Relaxed structures from a DFT study of Sc on Ga's site at the intrinsic stacking fault on (111) in GaSb (F-43m)

They can include metastable forms and reference structures, such as a clean host or a free molecule. Learned potentials proposed many of the starting structures, and made any amorphous part.

A guest at one site (Ga95Sb96Sc), relaxed in r2SCAN:
192
Lattice="13.009 -7.5107 0 0 15.0215 0 0 0 28.3559" pbc="T T T"
Sb 6.503 -3.753 2.641
Sb 10.84 -3.756 2.64
Sb 4.336 0.002 2.64
Sb 8.673 0.001 2.644
Sb 2.169 3.755 2.64
Sb 6.506 3.757 2.641
Sb 10.842 3.756 2.64
Sb 0 7.509 2.64
Sb 4.336 7.511 2.644
Sb 8.673 7.512 2.64
Sb 2.167 11.266 2.64
Sb 0 0 2.795
Ga 8.671 -5.005 3.525
Ga 10.841 -1.253 3.526
Ga 6.503 -1.25 3.526
Ga 4.338 2.506 3.525
Ga 8.675 2.506 3.526
Ga 2.169 6.258 3.526
Ga 6.507 6.261 3.526
Ga 0 10.013 3.524
Ga 4.335 10.016 3.526
Ga 2.19 -1.263 3.572
Ga 0 2.529 3.572
Ga 10.82 6.247 3.572
Sb 8.671 -5.006 6.18
Sb 2.187 -1.262 6.216
Sb 6.506 -1.253 6.182
Sb 10.841 -1.249 6.182
Sb 0 2.526 6.215
Sb 4.337 2.505 6.18
Sb 8.67 2.504 6.182
Sb 10.822 6.249 6.216
Sb 2.167 6.262 6.182
Sb 6.502 6.258 6.182
Sb 0 10.014 6.18
Sb 4.338 10.014 6.182
Ga 10.838 -6.256 7.068
Ga 4.353 -2.512 7.086
Ga 8.675 -2.502 7.065
Ga 2.171 1.254 7.068
Ga 6.504 1.251 7.065
Ga 10.84 1.255 7.065
Ga 0 5.026 7.086
Ga 4.334 5.008 7.065
Ga 8.657 4.999 7.086
Ga 2.169 8.765 7.065
Ga 6.505 8.762 7.065
Ga 0 12.516 7.068
Sb 10.839 -6.258 9.721
Sb 4.343 -2.507 9.733
Sb 8.673 -2.503 9.718
Sb 2.169 1.253 9.721
Sb 6.504 1.252 9.718
Sb 10.84 1.253 9.718
Sb 0 5.016 9.732
Sb 4.335 5.008 9.718
Sb 8.665 5.004 9.733
Sb 2.168 8.764 9.718
Sb 6.504 8.763 9.718
Sb 0 12.517 9.72
Ga 6.511 -3.758 10.613
Ga 10.84 -3.753 10.607
Ga 0 0.001 10.604
Ga 4.338 0.001 10.607
Ga 8.673 0.001 10.605
Ga 2.169 3.757 10.607
Ga 6.498 3.753 10.613
Ga 10.841 3.755 10.607
Ga 0 7.519 10.613
Ga 4.337 7.512 10.605
Ga 8.672 7.512 10.607
Ga 2.169 11.266 10.607
Sb 6.507 -3.757 13.28
Sb 10.839 -3.755 13.275
Sb -0.001 0 13.274
Sb 4.336 0.001 13.275
Sb 8.672 0 13.275
Sb 2.169 3.755 13.275
Sb 6.501 3.754 13.28
Sb 10.841 3.755 13.275
Sb -0.001 7.514 13.279
Sb 4.336 7.511 13.275
Sb 8.672 7.512 13.275
Sb 2.167 11.266 13.275
Ga 10.84 -6.259 14.166
Ga 4.335 -2.504 14.162
Ga 8.673 -2.503 14.168
Ga 6.504 1.25 14.169
Ga 2.166 1.251 14.166
Ga 10.838 1.252 14.168
Ga -0.001 5.007 14.162
Ga 4.334 5.008 14.168
Ga 8.672 5.007 14.162
Ga 2.168 8.763 14.168
Ga 6.503 8.76 14.169
Ga -0.001 12.518 14.166
Sb 10.842 -6.259 16.834
Sb 4.335 -2.501 16.827
Sb 8.674 -2.502 16.835
Sb 2.169 1.252 16.834
Sb 6.506 1.252 16.835
Sb 10.841 1.252 16.835
Sb 0.001 5.005 16.827
Sb 4.337 5.009 16.835
Sb 8.676 5.009 16.827
Sb 2.17 8.763 16.835
Sb 6.505 8.763 16.835
Sb 0.001 12.519 16.834
Ga 6.501 -3.752 17.713
Ga 10.843 -3.754 17.719
Ga 0.001 0.001 17.723
Ga 4.337 0 17.719
Ga 8.674 0.001 17.723
Ga 2.169 3.756 17.719
Ga 6.511 3.759 17.713
Ga 10.842 3.757 17.719
Ga 0.001 7.506 17.713
Ga 4.338 7.512 17.723
Ga 8.674 7.511 17.719
Ga 2.17 11.268 17.719
Sb 10.841 -3.756 20.37
Sb 6.494 -3.749 20.362
Sb 0 0 20.375
Sb 4.336 0.001 20.37
Sb 8.673 0 20.375
Sb 2.168 3.755 20.37
Sb 6.515 3.762 20.362
Sb 10.842 3.756 20.37
Sb 0 7.499 20.362
Sb 4.336 7.511 20.375
Sb 8.673 7.512 20.37
Sb 2.167 11.266 20.37
Ga 8.661 -5 21.233
Ga 4.349 2.511 21.233
Ga 0 10.001 21.233
Ga 2.169 -1.252 21.258
Ga 10.84 -1.254 21.255
Ga 6.503 -1.249 21.255
Ga 0.001 2.504 21.258
Ga 8.676 2.505 21.255
Ga 2.17 6.257 21.255
Ga 6.507 6.262 21.255
Ga 10.841 6.259 21.258
Ga 4.334 10.015 21.255
Sb 8.651 -4.994 23.881
Sb 2.168 -1.252 23.912
Sb 10.84 -1.254 23.91
Sb 6.502 -1.25 23.911
Sb 0 2.504 23.912
Sb 4.358 2.516 23.88
Sb 8.675 2.505 23.91
Sb 2.168 6.256 23.91
Sb 6.507 6.261 23.91
Sb 10.84 6.259 23.912
Sb 0 9.989 23.881
Sb 4.334 10.016 23.911
Ga 10.811 -6.241 24.758
Ga 4.336 -2.503 24.798
Ga 8.67 -2.5 24.794
Ga 10.84 1.249 24.794
Ga 2.199 1.27 24.758
Ga 6.508 1.253 24.794
Ga 0 5.007 24.798
Ga 4.339 5.01 24.794
Ga 8.673 5.008 24.798
Ga 2.17 8.759 24.794
Ga 6.501 8.764 24.794
Ga 0 12.483 24.758
Sb 10.721 -6.19 27.401
Sb 2.287 1.32 27.401
Sb 0 12.381 27.401
Sb 4.332 -2.501 27.454
Sb 8.65 -2.482 27.451
Sb 10.835 1.223 27.451
Sb 6.532 1.262 27.451
Sb -0.001 5.003 27.454
Sb 4.358 5.027 27.451
Sb 8.675 5.009 27.454
Sb 2.175 8.733 27.451
Sb 6.476 8.772 27.451
Ga 6.498 -3.751 28.341
Ga 10.811 -3.718 28.336
Sc -0.001 0 28.345
Ga 4.382 0.007 28.336
Ga 8.672 0.001 28.345
Ga 10.823 3.713 28.336
Ga 2.196 3.792 28.336
Ga 6.51 3.76 28.342
Ga 0 7.504 28.341
Ga 4.336 7.511 28.345
Ga 8.627 7.518 28.336
Ga 2.185 11.223 28.336
